Relaxed structures from a DFT study of the step SiH2Cl2(g) → SiHCl2* + H* (at the two atoms of one dimer (bare Si and bare Si)) on clean Si0.75Ge0.25(001)-2×1

They can include metastable forms, forms that only their symmetry keeps from distorting, and reference structures, such as a clean host or a free molecule. Many lattices were held, and may come from another functional. Learned potentials proposed many of the starting structures, and made any amorphous part.

A slab (2 Cl, 27 Ge, 34 H and 86 Si atoms), relaxed in r2SCAN+rVV10 with the first 64 atoms held:
149
Lattice="15.5313 0 0 0 15.5313 0 0 0 22" pbc="T T F"
H 1.941 0.808 4.782
H 5.824 0.808 4.782
H 9.707 0.808 4.782
H 13.59 0.77 4.75
H 1.941 3.074 4.782
H 5.824 3.074 4.782
H 9.707 3.074 4.782
H 13.59 3.112 4.75
H 1.941 4.691 4.782
H 5.824 4.691 4.782
H 9.707 4.653 4.75
H 13.59 4.653 4.75
H 1.941 6.957 4.782
H 5.824 6.957 4.782
H 9.707 6.995 4.75
H 13.59 6.995 4.75
H 1.941 8.536 4.75
H 5.824 8.574 4.782
H 9.707 8.574 4.782
H 13.59 8.574 4.782
H 5.824 10.84 4.782
H 9.707 10.84 4.782
H 13.59 10.84 4.782
H 1.941 10.878 4.75
H 1.941 12.457 4.782
H 5.824 12.457 4.782
H 9.707 12.457 4.782
H 13.59 12.457 4.782
H 1.941 14.723 4.782
H 5.824 14.723 4.782
H 9.707 14.723 4.782
H 13.59 14.723 4.782
Si 1.941 1.941 5.75
Si 5.824 1.941 5.75
Si 9.707 1.941 5.75
Ge 13.59 1.941 5.75
Si 1.941 5.824 5.75
Si 5.824 5.824 5.75
Ge 9.707 5.824 5.75
Ge 13.59 5.824 5.75
Ge 1.941 9.707 5.75
Si 5.824 9.707 5.75
Si 9.707 9.707 5.75
Si 13.59 9.707 5.75
Si 1.941 13.59 5.75
Si 5.824 13.59 5.75
Si 9.707 13.59 5.75
Si 13.59 13.59 5.75
Si 0 1.941 7.123
Ge 3.883 1.941 7.123
Si 7.766 1.941 7.123
Si 11.649 1.941 7.123
Ge 0 5.824 7.123
Si 3.883 5.824 7.123
Si 7.766 5.824 7.123
Si 11.649 5.824 7.123
Si 0 9.707 7.123
Si 3.883 9.707 7.123
Si 7.766 9.707 7.123
Si 11.649 9.707 7.123
Ge 0 13.59 7.123
Ge 3.883 13.59 7.123
Si 7.766 13.59 7.123
Si 11.649 13.59 7.123
Si 7.757 0.002 8.488
Ge 11.703 0 8.522
Si 15.515 0.029 8.505
Si 3.882 3.91 8.497
Si 7.68 3.886 8.459
Si 11.679 3.88 8.459
Si 15.483 3.851 8.496
Si 0.029 7.796 8.487
Si 3.933 7.769 8.472
Ge 7.736 7.762 8.517
Ge 11.69 7.766 8.503
Si 3.881 11.623 8.489
Si 7.737 11.646 8.463
Si 11.646 11.648 8.461
Si 15.51 11.623 8.485
Ge 3.949 15.528 8.567
Si 9.689 11.636 9.745
Si 1.93 0.01 9.796
Si 1.908 3.878 9.765
Ge 9.672 3.872 9.759
Si 1.986 7.775 9.759
Si 9.726 7.759 9.82
Si 1.922 11.649 9.767
Si 9.7 15.529 9.801
Si 13.564 3.837 9.91
Si 5.787 3.895 9.911
Si 5.801 7.767 9.947
Ge 13.572 11.66 9.938
Si 13.645 0.011 9.977
Ge 13.664 7.794 9.974
Ge 5.809 11.667 9.95
Si 5.902 15.511 9.982
Si 1.929 1.946 11.099
Si 9.689 1.922 11.143
Si 1.928 5.826 11.075
Si 9.683 5.825 11.116
Si 1.942 9.712 11.094
Si 9.687 9.715 11.086
Si 1.941 13.596 11.092
Si 9.684 13.567 11.073
Si 13.541 1.943 11.353
Ge 5.788 1.959 11.368
Ge 5.802 5.822 11.384
Ge 13.626 5.769 11.377
Ge 5.844 9.683 11.425
Si 13.618 9.737 11.408
Si 5.845 13.612 11.403
Si 13.637 13.616 11.365
Si 3.723 1.854 12.644
Si 11.53 1.854 12.638
Si 11.538 5.827 12.593
Si 3.722 5.924 12.631
Si 3.744 9.562 12.646
Si 11.55 9.681 12.576
Si 0.124 9.83 12.641
Si 0.117 13.474 12.627
Si 7.895 13.48 12.629
Si 3.779 13.73 12.605
Ge 11.567 13.699 12.639
Ge 0.052 2.044 12.663
Ge 7.842 2.067 12.746
Si 0.153 5.71 12.654
Ge 7.901 5.787 12.715
Si 7.946 9.783 12.66
Si 2.854 3.891 13.369
Si 10.633 3.855 13.447
Si 0.986 7.775 13.366
Ge 2.902 11.656 13.429
Si 10.605 11.655 13.404
Si 0.979 15.503 13.394
Si 8.773 15.518 13.377
Si 10.889 7.764 13.779
Si 8.492 7.825 13.851
Si 10.996 0.034 14.093
Si 0.65 3.912 14.136
Si 3.2 7.746 14.072
Si 0.594 11.658 14.108
Si 8.385 11.65 14.075
Ge 3.277 0.004 14.22
Ge 8.374 3.921 14.371
H 8.052 7.844 15.277
Si 11.861 7.748 15.885
H 13.342 7.738 15.883
Cl 11.247 6.054 16.872
Cl 11.263 9.416 16.92

A slab (2 Cl, 27 Ge, 34 H and 86 Si atoms), relaxed in rev-vdW-DF2 with the first 64 atoms held:
149
Lattice="15.5313 0 0 0 15.5313 0 0 0 22" pbc="T T F"
H 1.941 0.808 4.782
H 5.824 0.808 4.782
H 9.707 0.808 4.782
H 13.59 0.77 4.75
H 1.941 3.074 4.782
H 5.824 3.074 4.782
H 9.707 3.074 4.782
H 13.59 3.112 4.75
H 1.941 4.691 4.782
H 5.824 4.691 4.782
H 9.707 4.653 4.75
H 13.59 4.653 4.75
H 1.941 6.957 4.782
H 5.824 6.957 4.782
H 9.707 6.995 4.75
H 13.59 6.995 4.75
H 1.941 8.536 4.75
H 5.824 8.574 4.782
H 9.707 8.574 4.782
H 13.59 8.574 4.782
H 5.824 10.84 4.782
H 9.707 10.84 4.782
H 13.59 10.84 4.782
H 1.941 10.878 4.75
H 1.941 12.457 4.782
H 5.824 12.457 4.782
H 9.707 12.457 4.782
H 13.59 12.457 4.782
H 1.941 14.723 4.782
H 5.824 14.723 4.782
H 9.707 14.723 4.782
H 13.59 14.723 4.782
Si 1.941 1.941 5.75
Si 5.824 1.941 5.75
Si 9.707 1.941 5.75
Ge 13.59 1.941 5.75
Si 1.941 5.824 5.75
Si 5.824 5.824 5.75
Ge 9.707 5.824 5.75
Ge 13.59 5.824 5.75
Ge 1.941 9.707 5.75
Si 5.824 9.707 5.75
Si 9.707 9.707 5.75
Si 13.59 9.707 5.75
Si 1.941 13.59 5.75
Si 5.824 13.59 5.75
Si 9.707 13.59 5.75
Si 13.59 13.59 5.75
Si 0 1.941 7.123
Ge 3.883 1.941 7.123
Si 7.766 1.941 7.123
Si 11.649 1.941 7.123
Ge 0 5.824 7.123
Si 3.883 5.824 7.123
Si 7.766 5.824 7.123
Si 11.649 5.824 7.123
Si 0 9.707 7.123
Si 3.883 9.707 7.123
Si 7.766 9.707 7.123
Si 11.649 9.707 7.123
Ge 0 13.59 7.123
Ge 3.883 13.59 7.123
Si 7.766 13.59 7.123
Si 11.649 13.59 7.123
Si 7.759 0.001 8.501
Si 15.514 0.036 8.523
Si 15.487 3.844 8.518
Si 3.876 3.916 8.514
Si 7.675 3.886 8.47
Si 11.681 3.88 8.468
Si 0.042 7.803 8.504
Si 3.93 7.77 8.488
Ge 7.735 7.762 8.542
Ge 11.687 7.766 8.53
Si 3.878 11.617 8.506
Si 7.743 11.646 8.475
Si 11.642 11.647 8.469
Si 15.519 11.616 8.505
Ge 11.701 0 8.552
Ge 3.949 15.528 8.607
Si 1.915 0.011 9.842
Si 1.909 3.876 9.807
Ge 9.672 3.865 9.795
Si 1.989 7.778 9.801
Si 1.928 11.647 9.807
Si 9.693 11.634 9.772
Si 9.688 15.522 9.85
Si 13.562 3.829 9.929
Si 5.782 3.899 9.928
Si 9.722 7.759 9.876
Si 13.655 0.015 10.013
Si 5.791 7.768 9.977
Ge 13.679 7.803 10.013
Ge 5.811 11.673 9.979
Ge 13.57 11.661 9.964
Si 5.92 15.507 10.019
Si 1.925 5.826 11.128
Si 9.688 9.723 11.138
Si 1.942 13.595 11.145
Si 9.681 13.554 11.125
Si 1.923 1.946 11.158
Si 9.681 1.914 11.207
Si 9.684 5.819 11.179
Si 1.944 9.714 11.155
Si 13.529 1.948 11.39
Ge 5.782 1.965 11.408
Ge 5.799 5.82 11.431
Ge 13.637 5.758 11.422
Si 13.652 13.621 11.405
Ge 5.848 9.681 11.48
Si 13.624 9.747 11.465
Si 5.853 13.616 11.454
Si 11.556 9.691 12.633
Si 3.717 1.848 12.71
Si 11.53 1.851 12.697
Ge 0.034 2.069 12.74
Si 0.16 5.702 12.729
Si 11.546 5.824 12.656
Si 3.716 5.932 12.699
Si 3.746 9.543 12.722
Si 0.123 9.85 12.714
Si 7.956 9.805 12.733
Si 0.119 13.466 12.69
Si 7.897 13.465 12.695
Si 3.787 13.745 12.661
Ge 11.58 13.716 12.708
Ge 7.829 2.085 12.842
Ge 7.901 5.775 12.806
Si 2.841 3.893 13.44
Si 0.988 7.782 13.438
Si 8.784 15.512 13.444
Si 10.638 3.856 13.54
Ge 2.897 11.657 13.511
Si 10.595 11.661 13.487
Si 0.978 15.507 13.47
Si 10.9 7.77 13.84
Si 8.496 7.841 13.93
Si 11.021 0.048 14.212
Si 3.214 7.74 14.193
Si 0.555 11.667 14.233
Si 8.356 11.655 14.209
Ge 3.305 0.002 14.349
Si 0.632 3.927 14.273
Ge 8.367 3.927 14.541
H 8.065 7.87 15.372
H 13.414 7.74 15.92
Si 11.92 7.759 15.933
Cl 11.308 6.055 16.948
Cl 11.344 9.447 16.987

A slab (2 Cl, 27 Ge, 34 H and 86 Si atoms), relaxed in PBEsol with the first 64 atoms held:
149
Lattice="15.5313 0 0 0 15.5313 0 0 0 22" pbc="T T F"
H 1.941 0.808 4.782
H 5.824 0.808 4.782
H 9.707 0.808 4.782
H 13.59 0.77 4.75
H 1.941 3.074 4.782
H 5.824 3.074 4.782
H 9.707 3.074 4.782
H 13.59 3.112 4.75
H 1.941 4.691 4.782
H 5.824 4.691 4.782
H 9.707 4.653 4.75
H 13.59 4.653 4.75
H 1.941 6.957 4.782
H 5.824 6.957 4.782
H 9.707 6.995 4.75
H 13.59 6.995 4.75
H 1.941 8.536 4.75
H 5.824 8.574 4.782
H 9.707 8.574 4.782
H 13.59 8.574 4.782
H 5.824 10.84 4.782
H 9.707 10.84 4.782
H 13.59 10.84 4.782
H 1.941 10.878 4.75
H 1.941 12.457 4.782
H 5.824 12.457 4.782
H 9.707 12.457 4.782
H 13.59 12.457 4.782
H 1.941 14.723 4.782
H 5.824 14.723 4.782
H 9.707 14.723 4.782
H 13.59 14.723 4.782
Si 1.941 1.941 5.75
Si 5.824 1.941 5.75
Si 9.707 1.941 5.75
Ge 13.59 1.941 5.75
Si 1.941 5.824 5.75
Si 5.824 5.824 5.75
Ge 9.707 5.824 5.75
Ge 13.59 5.824 5.75
Ge 1.941 9.707 5.75
Si 5.824 9.707 5.75
Si 9.707 9.707 5.75
Si 13.59 9.707 5.75
Si 1.941 13.59 5.75
Si 5.824 13.59 5.75
Si 9.707 13.59 5.75
Si 13.59 13.59 5.75
Si 0 1.941 7.123
Ge 3.883 1.941 7.123
Si 7.766 1.941 7.123
Si 11.649 1.941 7.123
Ge 0 5.824 7.123
Si 3.883 5.824 7.123
Si 7.766 5.824 7.123
Si 11.649 5.824 7.123
Si 0 9.707 7.123
Si 3.883 9.707 7.123
Si 7.766 9.707 7.123
Si 11.649 9.707 7.123
Ge 0 13.59 7.123
Ge 3.883 13.59 7.123
Si 7.766 13.59 7.123
Si 11.649 13.59 7.123
Si 7.76 0.002 8.485
Ge 11.706 0.001 8.531
Si 15.516 0.032 8.505
Si 15.482 3.848 8.5
Si 3.879 3.913 8.498
Si 7.673 3.887 8.459
Si 11.679 3.88 8.457
Si 0.035 7.799 8.49
Si 3.935 7.77 8.473
Ge 7.736 7.762 8.522
Ge 11.694 7.766 8.513
Si 3.881 11.621 8.49
Si 7.737 11.646 8.464
Si 11.646 11.647 8.458
Si 15.511 11.62 8.488
Ge 3.953 15.528 8.58
Si 9.69 11.632 9.746
Si 1.925 0.014 9.805
Si 1.908 3.878 9.772
Ge 9.67 3.867 9.764
Si 1.99 7.779 9.767
Si 9.726 7.756 9.835
Si 1.925 11.65 9.772
Si 9.696 15.525 9.812
Si 13.56 3.835 9.91
Si 5.781 3.898 9.909
Ge 13.569 11.66 9.94
Si 13.655 0.014 9.983
Si 5.799 7.768 9.951
Ge 13.674 7.797 9.987
Ge 5.807 11.67 9.954
Si 5.915 15.51 9.987
Si 1.924 1.949 11.113
Si 1.926 5.828 11.083
Si 9.686 5.82 11.135
Si 1.943 9.715 11.107
Si 9.692 9.717 11.1
Si 1.94 13.598 11.099
Si 9.682 13.559 11.08
Si 9.684 1.916 11.159
Si 13.537 1.946 11.353
Ge 5.785 1.962 11.367
Ge 5.801 5.823 11.389
Ge 13.634 5.763 11.385
Ge 5.846 9.683 11.433
Si 13.624 9.743 11.419
Si 5.846 13.615 11.406
Si 13.647 13.618 11.365
Si 11.531 1.838 12.642
Si 11.544 5.825 12.608
Si 3.72 5.942 12.637
Si 11.557 9.679 12.587
Si 0.12 13.456 12.634
Si 7.893 13.464 12.631
Ge 11.574 13.719 12.642
Si 3.781 13.754 12.605
Si 3.722 1.84 12.65
Ge 0.044 2.063 12.677
Si 0.16 5.69 12.668
Ge 7.9 5.774 12.735
Si 3.745 9.541 12.655
Si 0.127 9.85 12.654
Si 7.95 9.805 12.672
Ge 7.832 2.084 12.769
Si 2.837 3.892 13.332
Si 1.003 7.776 13.329
Si 8.79 15.518 13.333
Si 10.609 3.845 13.422
Ge 2.897 11.658 13.405
Si 10.581 11.663 13.365
Si 1.002 15.504 13.355
Si 8.489 7.834 13.85
Si 10.88 7.763 13.79
Si 10.997 0.038 14.126
Si 3.2 7.744 14.11
Si 0.595 11.661 14.146
Si 8.377 11.657 14.117
Si 0.655 3.912 14.18
Ge 3.28 0.005 14.255
Ge 8.376 3.923 14.419
H 8.059 7.857 15.294
Si 11.835 7.749 15.912
H 13.331 7.735 15.932
Cl 11.211 6.055 16.907
Cl 11.234 9.419 16.953
